Relaxed surfaces of SrSb2O6 (P-31m)

Miller indices refer to the conventional cell with roughly a = 5.3 Å, c = 5.4 Å. A slab's termination, or an adsorbate's site, needn't be the most stable one. Unless it was free, the lattice is the bulk crystal's, which may come from another functional.

A (0001) slab (36 O, 12 Sb and 6 Sr atoms), relaxed in r2SCAN:
54
Lattice="5.2911 0 0 0 9.1644 0 0 0 31.5893" pbc="T T F"
Sr 0.059 0 8.169
O 2.11 0 9.238
O 1.577 2.7 9.212
O 1.577 6.464 9.212
O 4.275 1.716 9.294
O 4.651 4.582 9.285
O 4.275 7.449 9.294
Sb 2.632 1.556 10.414
Sb 0.011 3.084 10.356
Sb 0.011 6.081 10.356
Sb 2.632 7.608 10.414
O 3.276 0 11.492
O 0.973 1.72 11.502
O 3.653 2.867 11.487
O 0.708 4.582 11.485
O 3.653 6.298 11.487
O 0.973 7.445 11.502
Sr 5.279 0 13.102
Sr 2.658 4.582 13.093
O 1.997 0 14.684
O 4.292 1.732 14.687
O 1.649 2.857 14.69
O 4.642 4.582 14.692
O 1.649 6.308 14.69
O 4.292 7.433 14.687
Sb 2.644 1.527 15.793
Sb 0.001 3.055 15.796
Sb 0.001 6.11 15.796
Sb 2.644 7.637 15.793
O 3.295 0 16.897
O 0.997 1.726 16.899
O 3.645 2.851 16.902
O 0.649 4.582 16.905
O 3.645 6.314 16.902
O 0.997 7.439 16.899
Sr 5.279 0 18.496
Sr 2.658 4.582 18.487
O 1.938 0 20.104
O 4.283 1.715 20.103
O 1.673 2.862 20.087
O 4.661 4.582 20.097
O 1.673 6.302 20.087
O 4.283 7.449 20.103
Sb 2.634 1.499 21.234
Sb 0.013 3.026 21.175
Sb 0.013 6.138 21.175
Sb 2.634 7.666 21.234
O 3.286 0 22.304
O 3.662 2.867 22.295
O 3.662 6.298 22.295
O 1.069 1.882 22.377
O 0.536 4.582 22.352
O 1.069 7.282 22.377
Sr 2.587 4.582 23.42

A (0001) slab (18 O, 6 Sb and 3 Sr atoms), relaxed in r2SCAN with the first 9 atoms held:
27
Lattice="5.2911 0 0 -2.6455 4.5822 0 0 0 29.9971" pbc="T T F"
Sr 0 0 13.096
O 1.995 0 14.689
O -0.998 1.728 14.689
O 1.648 2.854 14.689
Sb 2.646 1.527 15.795
Sb 0 3.055 15.795
O 3.296 0 16.901
O 0.998 1.728 16.901
O -1.648 2.854 16.901
Sr 0 0 7.81
O 2.048 0 9.061
O -1.024 1.774 9.061
O 1.621 2.808 9.061
Sb 2.646 1.527 10.245
Sb 0 3.055 10.245
O 3.35 0 11.293
O 0.97 1.681 11.293
O -1.675 2.901 11.293
Sr 0 0 18.671
O 2.034 0 20.055
O -1.017 1.762 20.055
O 1.628 2.82 20.055
Sb 2.646 1.527 21.235
Sb 0 3.055 21.235
O 3.355 0 22.241
O 0.968 1.677 22.241
O -1.677 2.905 22.241

A (10-11) slab (18 O, 6 Sb and 3 Sr atoms), relaxed in r2SCAN:
27
Lattice="5.2911 0 0 2.6455 7.0794 0 0 0 24.6762" pbc="T T F"
O 4.225 0.128 7.744
O 3.191 2.891 7.775
Sb 2.713 1.217 8.421
O 4.324 6.564 8.466
Sr 5.153 4.105 8.83
O 0.953 1.824 9.155
Sb 5.297 0.071 9.387
O 2.013 5.302 9.842
O 3.69 1.061 10.108
O 4.3 4.2 11.196
O 3.339 6.98 11.259
Sb 2.643 5.178 11.738
O 1.647 3.479 12.067
Sr 2.646 1.148 12.338
O 6.29 5.896 12.609
Sb 5.293 4.197 12.938
O 4.598 2.395 13.417
O 3.636 5.174 13.481
O 1.601 1.234 14.568
O 5.924 4.073 14.834
Sb 5.285 2.224 15.289
O 4.338 0.471 15.521
Sr 2.784 5.27 15.846
O 3.613 2.811 16.21
Sb 2.578 1.078 16.255
O 1.066 2.168 16.932
O 4.745 6.484 16.902

A (2-1-12) slab (36 O, 12 Sb and 6 Sr atoms), relaxed in r2SCAN:
54
Lattice="7.5576 0 0 0 9.1644 0 0 0 27.3225" pbc="T T F"
O 7.363 0 7.857
O 1.953 1.848 8.605
O 1.953 7.316 8.605
Sr 3.664 0 9.003
Sb 0.206 1.472 9.118
Sb 0.206 7.692 9.118
O 5.776 1.727 9.279
O 5.776 7.438 9.279
O 5.289 4.582 9.565
O 0.445 0 10.413
O 0.129 2.966 10.425
O 0.129 6.198 10.425
Sr 2.045 4.582 10.749
Sb 5.718 3.075 10.756
Sb 5.718 6.09 10.756
O 3.784 2.799 11.184
O 3.784 6.365 11.184
O 3.603 0 11.48
O 6.023 4.582 12.022
O 5.855 1.754 12.27
O 5.855 7.41 12.27
Sb 3.927 1.53 12.716
Sb 3.927 7.635 12.716
Sr 0.067 0 12.865
O 1.983 1.703 13.146
O 1.983 7.461 13.146
O 1.717 4.582 13.359
O 4.286 0 13.964
O 4.02 2.879 14.177
O 4.02 6.285 14.177
Sr 5.936 4.582 14.458
Sb 2.077 3.053 14.607
Sb 2.077 6.112 14.607
O 0.149 2.828 15.053
O 0.149 6.337 15.053
O 7.538 0 15.301
O 2.401 4.582 15.842
O 2.219 1.783 16.139
O 2.219 7.381 16.139
Sr 3.959 0 16.573
Sb 0.285 1.507 16.567
Sb 0.285 7.657 16.567
O 5.874 1.616 16.897
O 5.558 4.582 16.909
O 5.874 7.549 16.897
O 0.714 0 17.758
O 0.227 2.856 18.044
O 0.227 6.309 18.044
Sb 5.798 3.11 18.205
Sb 5.798 6.055 18.205
Sr 2.339 4.582 18.319
O 4.051 2.734 18.717
O 4.051 6.431 18.717
O 6.198 4.582 19.465

A (11-22) slab (36 O, 12 Sb and 6 Sr atoms), relaxed in r2SCAN:
54
Lattice="7.5576 0 0 0 9.1644 0 0 0 25.4651" pbc="T T F"
O 4.67 0 7.503
O 2.233 2.744 7.868
O 2.233 6.42 7.868
O 5.255 2.63 7.971
O 5.255 6.535 7.971
Sr 7.406 0 8.164
Sb 3.599 1.551 8.213
Sb 3.599 7.613 8.213
O 2.348 0 8.487
O 6.871 4.582 9.539
Sr 1.838 4.582 9.576
O 7.124 1.702 9.841
O 7.124 7.462 9.841
Sb 5.638 3.047 9.861
Sb 5.638 6.117 9.861
O 4.122 1.713 10.092
O 4.38 4.582 10.123
O 4.122 7.451 10.092
O 1.174 0 11.496
O 1.414 2.856 11.707
O 1.414 6.308 11.707
Sb 7.489 1.527 11.809
O 6.01 2.866 11.811
O 6.01 6.298 11.811
Sb 7.489 7.638 11.809
Sr 3.706 0 11.895
O 6.236 0 12.083
O 3.025 4.582 13.382
Sr 5.554 4.582 13.57
O 3.251 1.716 13.654
Sb 1.771 3.055 13.656
Sb 1.771 6.109 13.656
O 3.251 7.448 13.654
O 0.289 1.726 13.758
O 0.289 7.438 13.758
O 0.529 4.582 13.969
O 4.881 0 15.342
O 5.139 2.869 15.373
O 5.139 6.295 15.373
Sb 3.623 1.535 15.604
O 2.137 2.88 15.624
O 2.137 6.284 15.624
Sb 3.623 7.63 15.604
O 2.39 0 15.927
Sr 7.423 0 15.889
O 6.913 4.582 16.978
Sb 5.662 3.031 17.252
Sr 1.854 4.582 17.301
Sb 5.662 6.134 17.252
O 4.006 1.953 17.494
O 4.006 7.212 17.494
O 7.028 1.838 17.598
O 7.028 7.327 17.598
O 4.591 4.582 17.963
